Relaxed structures: Fm-3m BaO(100) on P4/nmm ThOS(001)

1 cell of BaO(100) on 1 of ThOS(001), with [01-1] along [100]; the film is strained by +1.7% and +1.7% in the plane and −0.9% along its normal. The learned potential PET-MAD placed the film on the substrate, for up to three pairs of terminations. DFT then relaxed up to 6 Å on each side of the interface, with the rest of the substrate held and the rest of the film rigid, and the same atoms of each slab alone.

The interface (7 Ba, 15 O, 8 S and 8 Th atoms), relaxed in r2SCAN+rVV10:
38
Lattice="3.9669 0 0 0 3.9669 0 0 0 60.48" pbc="T T F"
S 1.977 0.003 7.894
Th 3.966 1.981 9.024
O 0.002 0 10.354
O 1.986 1.984 10.355
Th 1.984 0.002 11.695
S 0 1.983 12.782
S 1.983 0 14.658
Th 0 1.983 15.745
O 0 0 17.096
O 1.983 1.983 17.096
Th 1.983 0 18.447
S 0 1.983 19.535
S 1.983 0 21.411
Th 0 1.983 22.498
O 0 0 23.849
O 1.983 1.983 23.849
Th 1.983 0 25.2
S 0 1.983 26.288
S 1.983 0 28.164
Th 0.003 1.986 29.242
O 0.005 0.003 30.592
O 1.988 1.987 30.592
Th 1.99 0.005 31.935
S 0.007 1.988 33.04
O 2.082 0.07 36.337
Ba 0.159 2.084 36.25
Ba 2.144 0.102 38.95
O 0.149 2.08 38.931
O 2.139 0.101 41.685
Ba 0.156 2.084 41.685
Ba 2.139 0.101 44.42
O 0.156 2.084 44.42
O 2.139 0.101 47.155
Ba 0.156 2.084 47.155
Ba 2.143 0.105 49.905
O 0.144 2.087 49.961
O 2.131 0.09 52.473
Ba 0.154 2.083 52.596

The strained slab of Fm-3m BaO(100) alone (7 Ba and 7 O atoms), relaxed in r2SCAN+rVV10:
14
Lattice="3.9669 0 0 0 3.9669 0 0 0 30.24" pbc="T T F"
Ba 0.158 2.083 6.949
O 2.155 0.127 7.073
Ba 2.149 0.113 9.638
O 0.17 2.093 9.565
O 2.163 0.117 12.387
Ba 0.18 2.1 12.387
Ba 2.163 0.117 15.122
O 0.18 2.1 15.122
O 2.163 0.117 17.856
Ba 0.18 2.1 17.856
Ba 2.167 0.121 20.606
O 0.168 2.103 20.662
O 2.155 0.106 23.174
Ba 0.178 2.099 23.297
